Relaxed surfaces of AcSeF (P4/nmm)

Miller indices refer to the conventional cell with roughly a = 4.3 Å, c = 7.4 Å. A slab's termination, or an adsorbate's site, needn't be the most stable one. Unless it was free, the lattice is the bulk crystal's, which may come from another functional.

A (001) slab (4 Ac, 4 F and 4 Se atoms), relaxed in r2SCAN:
12
Lattice="4.3332 0 0 0 4.3332 0 0 0 28.0076" pbc="T T F"
Se 3.25 3.25 7.844
Ac 1.083 1.083 8.827
F 3.25 1.083 10.398
F 1.083 3.25 10.398
Ac 3.25 3.25 11.964
Se 1.083 1.083 12.858
Se 3.25 3.25 15.149
Ac 1.083 1.083 16.043
F 3.25 1.083 17.61
F 1.083 3.25 17.61
Ac 3.25 3.25 19.181
Se 1.083 1.083 20.163

A (111) slab (10 Ac, 10 F and 10 Se atoms), relaxed in r2SCAN:
30
Lattice="6.1281 0 0 3.064 7.8676 0 0 0 28.6762" pbc="T T F"
Se 3.064 1.679 8.058
Ac 6.128 0.956 8.276
F 4.383 6.713 8.815
F 7.873 6.713 8.815
Se 6.128 3.864 9.158
Ac 3.064 4.572 9.508
Ac 6.128 7.429 10.597
Se 6.128 0.564 11.211
F 4.545 5.482 11.512
F 7.711 5.482 11.512
Se 3.064 2.561 11.912
Ac 6.128 3.476 12.327
Ac 3.064 6.371 13.589
Se 6.128 7.136 13.837
F 4.561 4.288 14.338
F 7.695 4.288 14.338
Se 6.128 1.44 14.839
Ac 3.064 2.204 15.087
Ac 6.128 5.099 16.349
Se 3.064 6.014 16.764
F 1.583 3.093 17.164
F 4.545 3.093 17.164
Se 3.064 0.144 17.465
Ac 6.128 1.147 18.079
Ac 3.064 4.003 19.169
Se 6.128 4.711 19.519
F 1.745 1.863 19.861
F 4.383 1.863 19.861
Ac 6.128 7.62 20.4
Se 3.064 6.896 20.618
